Relaxed point defects in Sc5BSe4 (I4/m)

Each is one defect in a periodic cell, named by the atoms that it adds and removes. Nearby atoms may have rearranged, and its site needn't be the most stable one. Unless it was free, the lattice is the bulk crystal's, which may come from another functional.

One Sc vacancy (B5Sc24Se20), relaxed in r2SCAN:
49
Lattice="-4.2664 -4.2664 -8.0218 0 8.5329 -5.3478 8.5329 0 -5.3478" pbc="T T T"
Sc 2.016 3.504 -16.045
B 4.261 4.263 -16.049
Sc 4.266 -4.251 -13.357
Se 3.412 -1.69 -13.369
B -0.002 0.007 -13.369
Sc 2.274 0.756 -13.371
Se 5.057 1.655 -13.373
Sc -0.77 2.268 -13.365
Se 1.672 3.46 -13.367
Sc 4.271 4.235 -13.376
Se 0.803 -2.586 -10.683
Sc 3.527 -1.999 -10.709
Se -2.588 -0.805 -10.663
Se 5.948 -0.814 -10.73
Sc -0.008 0 -10.657
Se 2.592 0.804 -10.697
Sc -3.511 1.992 -10.667
Sc 5.032 1.983 -10.73
Se -0.811 2.589 -10.679
Sc 2.021 3.496 -10.691
B 4.264 4.257 -10.696
Sc 6.51 5.023 -10.703
Sc -2.026 5.054 -10.725
Se 0.803 5.943 -10.698
Sc 3.511 6.496 -10.7
Se 5.937 7.722 -10.706
Sc 6.278 -0.759 -8.063
Se -1.681 -3.52 -8.017
Sc 0.687 -2.187 -8.019
Se 3.45 -1.7 -8.023
B 0.184 0.056 -8.003
Sc 2.303 0.78 -8.013
Se 5.077 1.68 -8.031
Sc -0.784 2.141 -8.018
Sc 7.791 2.279 -8.007
Se 1.652 3.474 -8.012
Sc 4.259 4.269 -8.016
Se -1.674 5.068 -8.032
Se 6.844 5.07 -8.031
Sc 0.754 6.306 -8.017
Se 3.453 6.865 -8.029
Sc -0.01 -0.001 -5.415
Se -0.808 2.586 -5.354
Se 2.598 0.805 -5.324
Sc 5.033 2.021 -5.345
Sc 2.016 3.511 -5.309
Se 0.795 5.943 -5.34
B -0.004 0.008 -2.669
Sc 2.237 0.8 -2.637

One Se vacancy (B5Sc25Se19), relaxed in r2SCAN:
49
Lattice="-4.2664 -4.2664 -8.0218 0 8.5329 -5.3478 8.5329 0 -5.3478" pbc="T T T"
Sc 2.04 3.495 -16.034
B 4.274 4.252 -16.018
Se 3.474 -1.638 -13.37
Sc 2.213 0.767 -13.371
Sc -0.783 2.256 -13.359
Se 1.67 3.461 -13.372
Sc 4.283 4.221 -13.36
Se 0.801 -2.598 -10.701
Sc 3.506 -2.035 -10.699
Se -2.607 -0.779 -10.679
Se 5.931 -0.787 -10.712
Sc -0.006 0.006 -10.671
Se 2.607 0.795 -10.717
Sc -3.484 1.998 -10.653
Sc 5.05 1.992 -10.737
Se -0.801 2.597 -10.689
Sc 2.033 3.486 -10.705
B 4.277 4.247 -10.724
Sc -2.026 5.029 -10.687
Sc 6.519 5.022 -10.697
Se 0.806 5.935 -10.692
Sc 3.51 6.494 -10.696
Se 5.937 7.73 -10.693
Se 5.061 1.673 -8.052
Se -1.683 -3.43 -8.019
Sc 0.77 -2.244 -8.022
Se 3.473 -1.698 -8.024
Sc 6.278 -0.771 -8.03
Sc -2.253 -0.717 -8.022
B 0.006 0.004 -8.024
Sc 2.263 0.763 -8.03
Sc 7.757 2.244 -8.028
Sc -0.786 2.253 -8.023
Se 1.662 3.46 -8.023
Sc 4.259 4.265 -8.018
Se -1.672 5.06 -8.02
Se 6.869 5.067 -8.003
Sc 0.756 6.285 -8.005
Se 3.458 6.863 -8.021
Sc -0.004 0.002 -5.373
Sc 5.027 2.024 -5.363
Se -0.801 2.591 -5.352
B 4.26 4.269 -5.352
Se 2.593 0.8 -5.349
Sc 2.01 3.505 -5.341
Se 0.792 5.946 -5.316
B -0.005 0.002 -2.663
Sc 2.229 0.773 -2.671
Sc -0.002 0.011 -0.017
